Relaxed crystal structures

DyCu5Ga7 (Imm2), relaxed in r2SCAN:
{"group": "Imm2", "cell": {"a": 5.176, "b": 8.693, "c": 8.489}, "sites": [["Dy", "2a", 0, 0, 0], ["Cu", "2b", 0, 0.5, 0.268], ["Cu", "8e", 0.2476, 0.2514, 0.7473], ["Ga", "2a", 0, 0, 0.3508], ["Ga", "2a", 0, 0, 0.6533], ["Ga", "2b", 0, 0.5, 0.7289], ["Ga", "4d", 0, 0.3013, 0.4908], ["Ga", "4d", 0, 0.3451, 0.0073]]}

DyCu4Hg (F-43m), relaxed in r2SCAN:
{"group": "F-43m", "cell": {"a": 7.132}, "sites": [["Dy", "4a", 0, 0, 0], ["Cu", "16e", 0.6243, 0.6243, 0.6243], ["Hg", "4c", 0.25, 0.25, 0.25]]}

Dy4Cu3Ga (R-3m), relaxed in r2SCAN:
{"group": "R-3m", "cell": {"a": 4.905, "c": 24.075}, "sites": [["Dy", "6c", 0, 0, 0.1221], ["Dy", "6c", 0, 0, 0.3726], ["Cu", "3a", 0, 0, 0], ["Cu", "6c", 0, 0, 0.2479], ["Ga", "3b", 0, 0, 0.5]]}

Dy4Cu3Ga (Im-3m), relaxed in r2SCAN:
{"group": "Im-3m", "cell": {"a": 6.953}, "sites": [["Dy", "8c", 0.25, 0.25, 0.25], ["Cu", "6b", 0, 0.5, 0.5], ["Ga", "2a", 0, 0, 0]]}

Dy2Ni2Cu (Immm), relaxed in r2SCAN:
{"group": "Immm", "cell": {"a": 4.147, "b": 5.238, "c": 8.02}, "sites": [["Dy", "4i", 0, 0, 0.2978], ["Ni", "4g", 0, 0.2662, 0], ["Cu", "2b", 0, 0.5, 0.5]]}
